Relaxed point defects in ZrSn2O6 (Cmmm)

Each is one defect in a periodic cell, named by the atoms that it adds and removes. Nearby atoms may have rearranged, and its site needn't be the most stable one. Unless it was free, the lattice is the bulk crystal's, which may come from another functional.

Zr in place of one O atom (O71Sn24Zr13, charge +4), loosely relaxed in r2SCAN:
108
Lattice="10.1908 3.3946 -3.2177 0 -6.7892 -9.6532 0 6.7892 -9.6532" pbc="T T T"
O 8.067 3.295 -19.315
Zr 10.071 3.174 -19.246
O 2.142 0.152 -19.011
Zr 4.021 -0.27 -17.789
O 6.615 1.297 -17.746
Sn 1.748 1.661 -17.679
O 3.68 2.11 -17.738
Sn 6.763 3.402 -17.704
O 2.175 0.147 -16.292
O 8.915 6.714 -16.166
O 8.906 -0.086 -16.117
Sn 6.879 0.016 -16.08
O 8.109 3.311 -16.134
O 5.516 3.45 -16.071
O 4.793 0.01 -15.99
Sn 3.52 3.557 -16.046
O 3.356 -2.026 -14.54
O 6.791 -1.327 -14.519
Sn 3.393 0.061 -14.505
O 0.062 1.215 -14.544
O 6.796 1.335 -14.506
O 3.398 2.138 -14.527
Zr 0.111 3.3 -14.471
Sn 6.834 3.4 -14.478
O 10.186 4.639 -14.487
O 6.892 5.462 -14.514
O 0.042 -1.408 -14.449
O 3.349 4.759 -14.445
O 8.788 -0.011 -13.071
Zr 10.108 9.956 -12.954
O 1.383 -3.452 -12.886
Sn 3.442 -3.352 -12.916
O 8.099 -3.435 -12.911
O 5.491 -3.324 -12.915
Zr 0.014 -0.063 -12.857
O 2.105 0.038 -12.915
O 4.708 0.024 -12.881
Sn 6.718 -0.008 -12.932
O 1.382 3.324 -12.851
Sn 3.447 3.42 -12.858
O 5.505 3.368 -12.88
O 8.137 3.377 -12.878
O 4.817 6.813 -12.944
Sn 6.844 6.798 -12.937
O 8.894 6.8 -12.873
O 3.443 -4.613 -11.254
Zr 0.099 -3.499 -11.285
Sn 6.783 -3.369 -11.313
O 9.988 -2.088 -11.255
O 3.336 -2.01 -11.323
O 0.116 -1.404 -11.251
O 6.958 -1.295 -11.288
Sn 3.39 0.033 -11.287
Zr 9.608 0.132 -11.28
O 7.07 1.271 -11.278
O 10.182 2.016 -11.263
O 3.43 2.057 -11.303
Zr 0.001 3.297 -11.294
Sn 6.822 3.392 -11.279
O 0.013 5.386 -11.327
O 6.816 5.475 -11.313
O 6.795 8.139 -11.324
O 0.072 -5.566 -11.215
O 3.421 4.704 -11.236
Sn 3.686 6.838 -11.204
Sn 6.858 6.817 -9.757
O 5.51 -3.287 -9.701
Sn 3.497 -3.233 -9.729
Zr 0.047 -0.044 -9.67
O 4.724 -0.018 -9.7
Sn 3.421 3.319 -9.703
O 5.487 3.316 -9.706
O 1.363 3.356 -9.677
O 2.136 0.003 -9.641
Sn 6.737 -0.011 -9.63
O 8.11 3.458 -9.636
O 8.874 6.763 -9.629
O 1.345 -3.621 -9.452
O 8.8 -0.007 -9.488
O 3.423 -2.048 -8.061
O 6.774 -1.338 -8.055
O 3.433 2.07 -8.059
Zr 0.051 3.299 -8.078
Sn 6.76 3.377 -8.076
O 3.474 4.655 -8.089
O 6.375 5.555 -8.131
Sn 3.46 0.029 -8.035
O 0.043 1.255 -8.047
O 6.759 1.313 -8.05
O 0.026 5.41 -8.047
O 1.376 -3.612 -6.658
Sn 6.828 -0.011 -6.463
O 1.379 3.384 -6.473
O 5.471 3.403 -6.465
O 8.124 3.47 -6.509
Zr 0.044 -0.045 -6.424
O 2.143 0.003 -6.435
O 4.757 -0.031 -6.427
Sn 3.428 3.362 -6.441
O 6.878 1.332 -4.886
Sn 6.797 3.399 -4.893
O 0.144 -1.392 -4.848
Sn 3.445 0.041 -4.806
O 0.084 1.255 -4.837
O 3.43 2.099 -4.833
Zr 0.094 3.299 -4.846
Zr 0.119 -0.046 -3.24
O 2.215 0.039 -3.115

Zr in place of one O atom (O71Sn24Zr13, charge +6), loosely relaxed in r2SCAN:
108
Lattice="10.1908 3.3946 -3.2177 0 -6.7892 -9.6532 0 6.7892 -9.6532" pbc="T T T"
O 8.042 3.38 -19.33
Zr 10.143 3.508 -19.28
O 6.73 1.277 -17.679
O 3.251 2.131 -17.705
O 10.17 2.179 -17.666
Sn 6.775 3.393 -17.676
Sn 3.47 0.192 -17.429
O 8.833 -0.099 -16.142
Sn 6.796 -0.024 -16.06
O 5.438 3.316 -16.091
O 8.088 3.464 -16.059
O 8.853 6.7 -16.137
O 2.077 0.054 -16.004
Sn 3.405 3.441 -16.031
O 4.767 0.129 -15.946
Zr 0.057 -3.293 -14.456
O 3.422 -2.053 -14.525
O 6.747 -1.367 -14.505
Zr 10.172 0.021 -14.485
O 6.906 1.303 -14.461
O 0.065 1.396 -14.467
O 10.107 2.115 -14.543
Sn 6.703 3.363 -14.485
O 6.741 5.438 -14.463
Zr 9.974 6.958 -14.5
Sn 3.39 0.023 -14.397
O 3.327 2.108 -14.429
O 3.426 4.747 -14.433
O 10.115 8.975 -14.442
O 4.739 6.934 -13.007
O 5.383 -3.497 -12.887
Sn 3.36 -3.357 -12.927
O 7.905 -3.361 -12.868
O 1.332 -3.317 -12.861
Zr 9.829 -3.288 -12.87
Sn 6.837 -0.056 -12.888
O 8.887 -0.092 -12.864
O 4.795 0.045 -12.903
Zr 0.022 0.13 -12.865
Zr 10.053 3.208 -12.88
O 8.066 3.5 -12.887
Sn 6.73 6.756 -12.888
O 2.133 -0.033 -12.791
O 5.439 3.333 -12.807
Sn 3.36 3.407 -12.822
O 1.301 3.509 -12.76
O 8.744 6.718 -12.79
Sn 3.472 6.97 -11.497
O 3.506 -2.098 -11.285
O 6.737 -1.356 -11.269
Sn 3.594 -0.083 -11.307
O 6.934 1.25 -11.283
Sn 6.855 3.273 -11.282
O 3.408 4.914 -11.309
O 6.688 8.067 -11.256
O 10.134 8.977 -11.298
O 0.172 -5.445 -11.202
O 3.274 -4.666 -11.239
Sn 6.623 -3.401 -11.23
O 3.336 2.057 -11.208
O 10.113 2.123 -11.209
Zr 10.079 6.962 -11.222
O 6.361 5.411 -11.097
O 0.308 1.426 -11.048
O 1.336 -3.2 -9.68
Sn 6.875 -0.05 -9.659
O 2.195 -0.039 -9.667
O 4.81 0.007 -9.668
Sn 2.01 1.981 -9.686
O 8.171 3.549 -9.704
O 1.215 3.749 -9.666
O 5.41 -3.499 -9.602
Sn 3.375 -3.32 -9.644
O 8.917 -0.088 -9.647
O 5.611 3.067 -9.644
Zr 4.438 4.607 -9.625
O 8.824 6.74 -9.625
O 4.378 6.791 -9.636
Sn 6.825 6.853 -9.641
O 0.339 1.419 -8.258
O 6.37 5.399 -8.214
O 0.164 -5.448 -8.101
O 3.311 2.07 -8.126
O 10.186 2.187 -8.076
Zr 0.045 -3.373 -8.03
O 3.472 -2.078 -8.018
O 6.722 -1.347 -8.049
Sn 3.606 -0.065 -8.03
O 6.936 1.26 -8.044
Sn 6.937 3.286 -8.047
O 3.375 4.918 -7.969
O 5.428 3.318 -6.555
O 2.167 -0.026 -6.526
Zr 0.106 0.134 -6.453
Sn 3.362 3.399 -6.483
O 1.31 3.488 -6.49
O 1.37 -3.303 -6.432
Sn 6.814 -0.054 -6.439
O 4.79 0.069 -6.418
O 8.086 3.493 -6.405
Sn 3.4 0.02 -4.913
O 3.325 2.097 -4.88
Sn 6.622 3.354 -4.88
Zr 0.078 -3.295 -4.828
O 6.92 1.301 -4.849
O 0.071 1.399 -4.842
O 2.098 0.052 -3.292
Zr 0.006 0.105 -3.237

Zr in place of one O atom (O71Sn24Zr13, charge +3, atomic moments summing to 0.8 μB), loosely relaxed in r2SCAN:
108
Lattice="10.1908 3.3946 -3.2177 0 -6.7892 -9.6532 0 6.7892 -9.6532" pbc="T T T"
Sn 7.224 0.894 -19.298
O 7.958 2.999 -19.299
Sn 3.313 0.13 -17.718
O 10.169 2.045 -17.683
O 3.37 2.155 -17.687
O 10.147 4.687 -17.741
Sn 6.678 3.497 -17.622
O 6.707 1.439 -17.458
O 8.83 -0.063 -16.173
Zr 0.004 -0.069 -16.087
Sn 6.762 -0.055 -16.068
O 2.08 -0.033 -16.114
O 4.693 0 -16.114
Sn 3.373 3.446 -16.057
Zr 10.177 3.4 -16.093
O 8.063 3.462 -16.087
O 8.835 6.748 -16.117
O 5.411 3.463 -16.032
O 3.395 -2.052 -14.517
O 10.176 -2.075 -14.49
O 6.752 -1.352 -14.496
Sn 3.421 0.022 -14.486
Zr 10.108 0.001 -14.479
O 6.808 1.292 -14.483
O 3.361 2.093 -14.478
O 10.163 2.075 -14.493
Zr 0.035 3.377 -14.478
Sn 6.767 3.361 -14.484
O 6.77 5.439 -14.478
Zr 10.098 6.791 -14.498
O 10.117 8.864 -14.455
O 3.393 4.74 -14.434
Zr 10.068 -3.371 -12.864
Sn 3.379 -3.346 -12.891
O 5.401 -3.331 -12.924
O 8.002 -3.309 -12.871
O 2.104 -0.018 -12.89
O 4.733 -0.006 -12.883
Sn 6.769 -0.036 -12.897
O 8.813 -0.045 -12.865
O 5.484 3.327 -12.863
Sn 3.429 3.415 -12.863
O 8.125 3.397 -12.918
Sn 6.752 6.735 -12.9
O 1.345 -3.373 -12.815
O 1.356 3.451 -12.812
O 8.807 6.718 -12.817
O 4.709 6.796 -12.844
O 6.73 8.227 -11.496
O 3.397 -4.627 -11.258
Sn 6.644 -3.294 -11.317
O 3.431 -2.053 -11.26
Sn 3.428 -0.024 -11.284
Zr 10.155 -0.015 -11.257
O 0.029 1.321 -11.266
O 6.811 1.266 -11.282
O 3.398 2.04 -11.318
O 10.158 2.067 -11.281
Sn 6.89 3.263 -11.336
O 6.63 5.377 -11.256
O 10.127 8.839 -11.285
O 10.078 -2.099 -11.198
O 6.783 -1.304 -11.233
Sn 3.326 6.928 -11.216
O 3.653 4.706 -11.089
O 1.294 -3.382 -9.661
Zr 0.052 -0.005 -9.669
O 2.144 0.034 -9.651
Sn 6.795 0.013 -9.651
O 4.742 0.053 -9.661
Sn 3.294 3.166 -9.667
O 5.486 3.318 -9.659
O 1.318 3.404 -9.695
O 8.089 3.368 -9.66
Zr 5.365 5.406 -9.664
O 5.432 -3.424 -9.639
Sn 3.344 -3.332 -9.648
O 8.842 0.015 -9.623
O 8.966 6.8 -9.634
O 1.967 6.863 -9.633
O 3.655 4.717 -8.232
O 6.777 -1.301 -8.068
Zr 0.054 3.357 -8.07
O 6.62 5.379 -8.059
O 3.422 -2.054 -8.038
Sn 3.456 -0.02 -8.033
O 0.03 1.298 -8.029
O 6.791 1.271 -8.027
O 3.383 2.049 -8.005
O 10.159 2.064 -8.026
Sn 6.892 3.266 -7.993
O 5.489 3.328 -6.46
O 1.423 3.463 -6.493
O 1.33 -3.365 -6.449
Zr 0.056 -0.047 -6.436
O 2.136 -0.037 -6.424
O 4.745 0.004 -6.423
Sn 6.786 -0.031 -6.416
Sn 3.465 3.415 -6.444
O 8.105 3.4 -6.397
Sn 3.441 0.023 -4.81
O 0.047 1.297 -4.839
O 6.81 1.298 -4.832
O 3.366 2.095 -4.827
Zr 0.139 3.356 -4.803
Sn 6.742 3.364 -4.83
Zr 0.019 -0.012 -3.202
O 2.115 -0.014 -3.18

Zr in place of one O atom (O71Sn24Zr13, charge +1, atomic moments summing to 0.8 μB), loosely relaxed in r2SCAN:
108
Lattice="10.1908 3.3946 -3.2177 0 -6.7892 -9.6532 0 6.7892 -9.6532" pbc="T T T"
O 8.023 3.239 -19.304
Zr 10.187 3.337 -19.311
Sn 3.374 0.152 -17.725
O 10.174 2.068 -17.677
O 3.345 2.185 -17.672
Sn 6.759 3.488 -17.644
O 6.971 1.481 -17.426
O 8.838 -0.103 -16.128
O 2.105 -0.032 -16.126
Sn 6.77 -0.041 -16.082
Sn 3.395 3.447 -16.05
O 5.441 3.437 -16.061
O 8.098 3.548 -16.056
O 8.841 6.733 -16.116
O 4.729 0.079 -16.047
O 3.412 -2.056 -14.528
O 6.734 -1.343 -14.503
Sn 3.421 0.022 -14.489
Zr 10.149 0.009 -14.486
O 0.016 1.306 -14.516
O 6.856 1.302 -14.478
O 3.339 2.097 -14.472
O 10.16 2.087 -14.486
Zr 0.039 3.381 -14.477
Sn 6.772 3.367 -14.486
O 6.745 5.443 -14.471
Zr 10.112 6.798 -14.487
O 10.12 8.867 -14.456
O 3.415 4.734 -14.43
O 5.418 -3.362 -12.897
Zr 10.113 -3.35 -12.869
O 1.334 -3.336 -12.86
Sn 3.381 -3.345 -12.906
O 8.034 -3.214 -12.909
Zr 0.001 0.016 -12.873
O 2.115 -0.045 -12.889
O 4.74 -0.002 -12.883
Sn 6.784 -0.031 -12.905
O 8.835 -0.045 -12.867
O 5.471 3.277 -12.883
Sn 3.421 3.399 -12.851
O 8.12 3.403 -12.907
Sn 6.752 6.746 -12.884
O 8.806 6.659 -12.856
O 4.73 6.867 -12.913
O 1.352 3.447 -12.818
O 6.99 8.267 -11.534
O 0.008 -5.454 -11.291
O 3.352 -4.604 -11.282
Sn 6.731 -3.303 -11.307
O 3.448 -2.059 -11.26
Sn 3.438 -0.045 -11.283
Zr 10.177 -0.008 -11.26
O 0.07 1.326 -11.264
O 6.827 1.272 -11.283
O 3.362 1.989 -11.32
O 10.165 2.075 -11.282
Sn 6.858 3.281 -11.325
O 6.565 5.333 -11.291
Zr 10.142 6.78 -11.257
O 10.138 8.858 -11.3
O 10.114 -2.076 -11.201
O 6.755 -1.293 -11.241
Sn 3.382 6.944 -11.22
O 3.572 4.59 -11.104
O 1.317 -3.357 -9.658
Sn 3.374 -3.349 -9.653
Zr 0.039 0.017 -9.661
O 4.744 0.048 -9.659
Sn 6.8 0.016 -9.652
Sn 3.255 3.099 -9.655
O 5.474 3.281 -9.655
O 1.277 3.367 -9.657
O 8.084 3.358 -9.653
Zr 5.194 5.398 -9.654
Sn 6.915 7.488 -9.65
O 5.459 -3.504 -9.647
O 2.138 0.005 -9.65
O 8.85 0.01 -9.628
O 1.956 6.932 -9.641
O 8.862 6.872 -9.629
O 3.572 4.594 -8.204
O 6.75 -1.295 -8.063
O 3.453 -2.062 -8.045
Sn 3.452 -0.048 -8.032
O 0.005 1.307 -8.014
O 6.806 1.273 -8.025
O 3.35 1.987 -7.988
O 10.166 2.067 -8.021
Sn 6.856 3.281 -7.988
O 6.562 5.333 -8.015
O 1.36 3.444 -6.483
Sn 3.416 3.398 -6.455
O 1.341 -3.331 -6.443
O 2.123 -0.068 -6.423
Zr 0.031 -0.042 -6.432
O 4.742 -0.001 -6.425
Sn 6.787 -0.028 -6.409
O 5.458 3.275 -6.435
O 8.104 3.397 -6.401
Sn 3.429 0.022 -4.817
O 0.034 1.304 -4.843
O 6.852 1.302 -4.835
O 3.337 2.093 -4.837
Zr 0.039 3.379 -4.821
Sn 6.739 3.37 -4.829
Zr 0.024 0 -3.202
O 2.126 -0.023 -3.177

Zr in place of one O atom (O71Sn24Zr13, charge +5, atomic moments summing to 0.6 μB), relaxed in r2SCAN:
108
Lattice="10.1908 3.3946 -3.2177 0 -6.7892 -9.6532 0 6.7892 -9.6532" pbc="T T T"
O 8.08 3.281 -19.313
Zr 10.087 3.162 -19.25
O 2.268 0.139 -19.104
Zr 4.084 -0.272 -17.74
O 6.625 1.291 -17.744
Sn 1.782 1.636 -17.711
O 3.708 2.1 -17.744
Sn 6.772 3.408 -17.693
O 2.216 0.135 -16.329
O 8.909 6.709 -16.177
O 8.925 -0.093 -16.125
Sn 6.909 0.027 -16.059
O 8.111 3.315 -16.126
O 5.518 3.442 -16.064
Sn 3.52 3.55 -16.045
O 4.82 0.009 -15.948
O 0.08 1.206 -14.554
O 10.186 8.778 -14.557
O 3.355 -2.022 -14.538
O 0.066 -1.414 -14.45
O 6.808 -1.33 -14.509
Sn 3.391 0.068 -14.489
O 6.815 1.338 -14.489
O 3.39 2.141 -14.523
Zr 0.127 3.29 -14.473
Sn 6.83 3.406 -14.47
O 10.177 4.635 -14.489
O 6.869 5.474 -14.493
Zr 10.156 6.685 -14.514
O 3.346 4.765 -14.447
O 8.799 -0.026 -13.054
Zr 10.066 9.949 -12.963
O 1.409 -3.471 -12.86
O 8.078 -3.459 -12.904
Sn 3.454 -3.346 -12.913
O 5.49 -3.325 -12.903
Zr 0.016 -0.067 -12.861
O 2.108 0.041 -12.902
O 4.713 0.026 -12.874
Sn 6.725 -0.007 -12.916
Sn 3.44 3.434 -12.859
O 5.495 3.39 -12.872
O 8.128 3.394 -12.867
O 4.755 6.817 -12.902
Sn 6.804 6.801 -12.908
O 8.873 6.815 -12.852
O 1.379 3.346 -12.837
Zr 0.093 -3.506 -11.279
Sn 6.773 -3.37 -11.294
O 10.026 -2.114 -11.285
O 3.353 -2.021 -11.319
O 0.113 -1.413 -11.256
O 6.961 -1.302 -11.279
Sn 3.396 0.043 -11.285
Zr 9.644 0.119 -11.269
O 7.067 1.272 -11.268
O 10.183 2.011 -11.267
O 3.431 2.086 -11.306
Sn 6.814 3.392 -11.274
O 6.775 5.494 -11.269
Sn 3.431 6.858 -11.313
O 6.751 8.129 -11.279
O 0.078 -5.583 -11.221
O 3.476 -4.647 -11.237
O 3.429 4.77 -11.21
O 5.515 -3.283 -9.684
Sn 3.506 -3.226 -9.716
Zr 0.042 -0.053 -9.676
O 2.134 0.003 -9.652
O 4.725 -0.013 -9.701
Sn 3.411 3.323 -9.697
O 5.47 3.321 -9.708
O 1.364 3.368 -9.703
Sn 6.978 6.822 -9.726
Sn 6.74 -0.011 -9.625
O 8.095 3.476 -9.634
O 8.949 6.783 -9.63
O 1.377 -3.644 -9.472
O 8.808 -0.029 -9.491
O 3.424 -2.046 -8.052
O 0.044 1.258 -8.061
O 3.425 2.076 -8.059
Zr 0.082 3.299 -8.094
Sn 6.74 3.369 -8.085
O 3.491 4.666 -8.087
O 0.083 5.417 -8.065
O 6.353 5.574 -8.143
O 6.775 -1.336 -8.048
Sn 3.455 0.034 -8.046
O 6.76 1.313 -8.044
O 1.384 -3.639 -6.673
Sn 6.823 -0.01 -6.455
O 1.401 3.382 -6.48
O 5.464 3.418 -6.47
O 8.086 3.47 -6.509
Zr 0.037 -0.038 -6.438
O 2.133 0.01 -6.449
O 4.753 -0.025 -6.435
Sn 3.433 3.359 -6.438
O 0.108 -1.399 -4.868
O 6.845 1.331 -4.867
Sn 6.77 3.397 -4.888
Sn 3.439 0.046 -4.839
O 0.052 1.256 -4.848
O 3.437 2.103 -4.826
Zr 0.153 3.293 -4.836
Zr 0.017 -0.06 -3.268
O 2.125 0.045 -3.213

Sn in place of one O atom (O71Sn25Zr12, charge +2), loosely relaxed in r2SCAN:
108
Lattice="10.1908 3.3946 -3.2177 0 -6.7892 -9.6532 0 6.7892 -9.6532" pbc="T T T"
Sn 7.28 0.987 -19.302
O 7.991 3.07 -19.304
O 3.43 2.037 -17.704
O 10.171 2.04 -17.669
O 10.117 4.679 -17.735
Sn 3.285 -0.018 -17.643
Sn 6.699 3.529 -17.602
O 6.857 1.52 -17.371
Zr 0 -0.066 -16.075
O 8.857 -0.085 -16.125
O 4.691 -0.012 -16.096
Sn 6.777 -0.019 -16.06
Sn 3.38 3.376 -16.076
Zr 10.171 3.396 -16.083
O 8.826 6.782 -16.113
O 2.062 -0.037 -16.042
O 5.411 3.485 -16.03
O 8.076 3.548 -16.047
O 3.37 -2.098 -14.486
O 6.745 -1.318 -14.481
Sn 3.432 -0.031 -14.453
Zr 10.135 -0.021 -14.474
O 6.798 1.321 -14.47
O 3.377 2.043 -14.484
O 10.162 2.055 -14.497
Zr 0.013 3.368 -14.483
Sn 6.756 3.397 -14.471
O 3.36 4.692 -14.467
O 6.751 5.479 -14.483
Zr 10.116 6.767 -14.491
O 10.16 8.851 -14.464
Sn 3.393 -3.412 -12.869
Zr 10.099 -3.395 -12.869
O 5.411 -3.304 -12.922
O 8.05 -3.232 -12.911
O 2.106 -0.014 -12.863
O 4.734 -0.027 -12.857
Sn 6.777 0.012 -12.886
O 8.825 -0.027 -12.859
O 5.448 3.324 -12.882
O 1.324 3.358 -12.853
Sn 3.392 3.359 -12.878
O 8.102 3.376 -12.902
O 4.686 6.78 -12.856
Sn 6.76 6.773 -12.899
O 1.366 -3.423 -12.806
O 8.836 6.721 -12.838
O 6.869 8.315 -11.587
O 6.666 5.379 -11.36
O 0.038 -5.495 -11.269
Sn 6.679 -3.261 -11.338
O 3.432 -2.108 -11.251
Sn 3.422 -0.036 -11.261
Zr 10.174 -0.029 -11.258
O 6.751 1.32 -11.261
O 3.447 2.045 -11.259
O 10.172 2.047 -11.271
Sn 6.819 3.339 -11.324
O 3.408 4.692 -11.255
Sn 3.253 6.782 -11.326
O 10.182 8.837 -11.281
O 3.461 -4.753 -11.238
O 10.125 -2.116 -11.214
O 6.805 -1.272 -11.238
O 0.029 1.302 -11.249
O 1.324 -3.431 -9.652
Zr 0.018 -0.032 -9.665
O 2.119 -0.032 -9.655
O 4.74 -0.017 -9.659
Sn 6.791 0.043 -9.653
Sn 3.336 3.311 -9.663
O 1.33 3.377 -9.7
O 8.054 3.358 -9.66
O 5.448 3.643 -9.66
Sn 5.537 5.847 -9.659
Sn 3.377 -3.41 -9.648
O 5.467 -3.429 -9.641
O 8.836 0.016 -9.646
O 2.065 6.815 -9.647
O 9.025 6.848 -9.639
O 6.795 -1.269 -8.067
Sn 3.431 -0.04 -8.055
O 6.742 1.324 -8.051
O 3.438 2.041 -8.065
Zr 0.07 3.339 -8.07
O 3.402 4.677 -8.059
O 10.179 4.679 -8.059
O 3.413 -2.111 -8.044
O 0.001 1.281 -8.041
O 10.162 2.049 -8.042
Sn 6.815 3.34 -8.006
O 6.657 5.377 -7.948
O 2.112 -0.032 -6.453
O 1.404 3.344 -6.453
O 1.336 -3.429 -6.449
Zr 0.01 -0.046 -6.44
O 4.733 -0.017 -6.449
Sn 6.778 0.015 -6.424
O 5.456 3.318 -6.437
Sn 3.43 3.353 -6.429
O 8.077 3.383 -6.409
Zr 10.152 3.371 -6.436
Sn 3.429 -0.031 -4.85
O 6.792 1.327 -4.838
O 3.391 2.043 -4.813
Zr 0.122 3.343 -4.795
Sn 6.736 3.396 -4.836
O 2.059 -0.022 -3.278

Sn in place of one O atom (O71Sn25Zr12, charge +4), loosely relaxed in r2SCAN:
108
Lattice="10.1908 3.3946 -3.2177 0 -6.7892 -9.6532 0 6.7892 -9.6532" pbc="T T T"
O 8.091 3.33 -19.354
O 6.739 1.298 -17.683
O 3.359 2.076 -17.695
Sn 6.795 3.382 -17.69
Sn 3.643 0.086 -17.56
Zr 0.031 -0.046 -16.093
O 2.168 -0.044 -16.115
Sn 6.863 -0.008 -16.061
O 8.891 0.017 -16.101
Sn 3.431 3.414 -16.071
O 5.475 3.351 -16.073
O 8.096 3.383 -16.09
Zr 10.187 3.422 -16.105
O 8.843 6.854 -16.136
O 4.814 0.022 -15.969
Zr 0.042 -3.393 -14.462
O 3.401 -2.068 -14.498
O 6.789 -1.367 -14.487
O 0.027 -1.303 -14.47
O 0.042 1.314 -14.521
O 3.35 2.081 -14.473
Zr 0.053 3.393 -14.502
Sn 6.778 3.378 -14.471
O 3.402 4.726 -14.47
O 6.851 5.463 -14.507
Zr 10.051 6.792 -14.547
Sn 3.406 0.004 -14.429
O 6.931 1.284 -14.423
O 10.158 2.136 -14.449
O 4.776 6.78 -12.977
Sn 3.37 -3.374 -12.884
O 5.383 -3.433 -12.874
O 7.872 -3.428 -12.868
O 1.344 -3.33 -12.858
Zr 9.655 -2.745 -12.866
O 8.914 -0.462 -12.862
Sn 6.787 -0.075 -12.861
O 4.739 -0.01 -12.861
Sn 3.389 3.411 -12.879
O 5.453 3.407 -12.854
O 8.105 3.452 -12.883
Sn 6.807 6.769 -12.9
O 8.846 6.816 -12.866
O 2.102 -0.017 -12.841
O 1.322 3.483 -12.812
O 0.12 -5.387 -11.359
Sn 3.616 6.877 -11.38
Zr 0.027 -3.283 -11.276
O 3.416 -2.089 -11.251
Sn 3.437 -0.037 -11.262
O 6.911 1.287 -11.3
O 0.023 1.389 -11.275
O 3.403 2.053 -11.312
O 10.144 2.137 -11.3
Sn 6.822 3.382 -11.287
O 6.78 5.477 -11.257
O 6.701 8.079 -11.27
O 3.37 -4.706 -11.241
Sn 6.627 -3.431 -11.214
O 6.752 -1.362 -11.233
O 3.34 4.743 -11.162
Zr 10.077 6.785 -11.225
O 0.07 5.595 -11.048
O 2.122 0.027 -9.658
Sn 6.811 -0.001 -9.654
Zr 0.019 0.084 -9.658
O 4.744 0.069 -9.662
Sn 3.561 3.177 -9.663
O 5.538 3.364 -9.666
O 8.116 3.422 -9.662
O 1.399 3.531 -9.663
Sn 1.696 5.55 -9.667
O 1.333 -3.359 -9.648
Sn 3.378 -3.368 -9.636
O 5.422 -3.433 -9.592
O 8.877 0.024 -9.636
O 4.702 6.818 -9.647
Sn 6.796 6.784 -9.642
O 8.847 6.874 -9.635
O 0.082 5.605 -8.28
O 3.322 4.758 -8.164
O 6.798 -1.334 -8.059
Sn 3.438 -0.03 -8.059
O 6.787 1.321 -8.051
Zr 0.028 -3.285 -7.999
O 3.416 -2.082 -8.035
O 0.027 1.389 -8.035
O 3.371 2.06 -8.013
Sn 6.839 3.387 -8.042
O 6.779 5.468 -8.038
O 0.106 -5.389 -7.931
O 2.101 -0.007 -6.475
O 4.721 -0.008 -6.451
Sn 6.762 -0.012 -6.461
O 5.407 3.42 -6.52
O 1.31 3.497 -6.491
O 1.367 -3.322 -6.447
Zr 0.015 0.016 -6.422
Sn 3.354 3.415 -6.445
O 8.094 3.371 -6.382
Sn 3.394 0.007 -4.88
O 6.784 1.31 -4.852
Sn 6.615 3.36 -4.879
O 0.032 -1.298 -4.829
O 0.033 1.321 -4.798
O 3.341 2.085 -4.845
Zr 0.032 -0.029 -3.213
O 2.155 -0.024 -3.195

Sn in place of one O atom (O71Sn25Zr12, charge +6), loosely relaxed in r2SCAN:
108
Lattice="10.1908 3.3946 -3.2177 0 -6.7892 -9.6532 0 6.7892 -9.6532" pbc="T T T"
O 8.109 3.301 -19.376
O 6.672 1.295 -17.681
O 3.34 2.079 -17.701
Sn 6.79 3.39 -17.7
Sn 3.716 0.131 -17.488
O 8.839 6.866 -16.171
Zr 0.054 -0.016 -16.08
O 2.196 -0.027 -16.115
O 8.901 0.01 -16.111
Sn 3.426 3.428 -16.08
O 5.467 3.379 -16.071
O 8.089 3.356 -16.11
Zr 10.172 3.38 -16.115
Sn 6.884 -0.002 -16.045
O 4.843 -0.006 -15.904
Zr 9.99 6.7 -14.578
Zr 0.05 -3.389 -14.455
O 3.369 -2.06 -14.494
O 6.818 -1.366 -14.474
O 0.049 -1.311 -14.493
O 0.062 1.305 -14.52
O 3.343 2.084 -14.488
O 10.162 2.116 -14.453
Zr 0.074 3.394 -14.512
Sn 6.777 3.392 -14.478
O 3.349 4.73 -14.472
O 10.147 4.741 -14.505
O 6.946 5.48 -14.515
Sn 3.397 0.011 -14.405
O 6.932 1.297 -14.415
O 4.817 6.71 -13.057
O 7.871 -3.479 -12.858
Sn 3.362 -3.354 -12.875
O 5.373 -3.418 -12.874
O 1.342 -3.337 -12.857
Zr 9.643 -2.77 -12.858
O 8.915 -0.474 -12.863
Sn 6.786 -0.065 -12.856
O 4.735 -0.01 -12.853
Sn 3.373 3.404 -12.916
O 8.097 3.45 -12.887
Sn 6.837 6.79 -12.915
O 8.871 6.928 -12.85
O 2.092 -0.003 -12.825
O 1.318 3.473 -12.767
O 5.431 3.474 -12.845
Sn 3.726 6.939 -11.463
O 3.432 2.082 -11.352
O 0.166 -5.4 -11.322
Zr 0.03 -3.302 -11.264
Sn 3.436 -0.04 -11.262
O 6.903 1.303 -11.298
O 10.139 2.119 -11.303
Sn 6.829 3.394 -11.29
O 6.797 5.498 -11.258
O 6.59 8.073 -11.269
O 3.349 -4.699 -11.234
Sn 6.615 -3.418 -11.211
O 3.415 -2.083 -11.243
O 6.753 -1.351 -11.227
O 10.156 4.735 -11.239
Zr 10.052 6.681 -11.197
O 3.217 4.881 -11.05
O 0.216 5.622 -11
Zr 0.014 0.035 -9.662
Sn 6.814 0.017 -9.654
O 2.123 0.07 -9.657
O 4.732 0.143 -9.663
Sn 3.614 3.062 -9.652
O 1.391 3.277 -9.663
O 5.539 3.431 -9.664
O 8.111 3.419 -9.652
Sn 1.687 5.221 -9.69
Sn 3.375 -3.355 -9.633
O 5.417 -3.425 -9.591
O 1.335 -3.348 -9.642
O 8.883 0.039 -9.618
O 4.605 6.846 -9.646
Sn 6.775 6.793 -9.638
O 8.834 6.895 -9.627
O 0.255 5.661 -8.351
O 3.201 4.87 -8.285
O 6.788 -1.325 -8.073
Sn 3.438 -0.039 -8.058
Zr 0.014 -3.303 -8.002
O 3.415 -2.077 -8.041
O 6.764 1.342 -8.049
O 3.395 2.077 -7.96
Sn 6.853 3.402 -8.029
O 6.75 5.484 -8.037
O 0.112 -5.394 -7.942
O 1.367 -3.323 -6.459
O 2.089 0.007 -6.494
O 4.715 -0.025 -6.455
Sn 6.754 -0.005 -6.474
O 1.313 3.498 -6.519
O 5.389 3.475 -6.527
Zr 0.002 -0.043 -6.413
Sn 3.344 3.4 -6.397
O 8.117 3.384 -6.365
Sn 3.377 0.007 -4.906
O 6.779 1.324 -4.87
Sn 6.608 3.371 -4.878
O 0.069 -1.301 -4.793
O 0.052 1.315 -4.81
O 3.344 2.081 -4.823
Zr 0.06 0.015 -3.226
O 2.194 0.009 -3.183
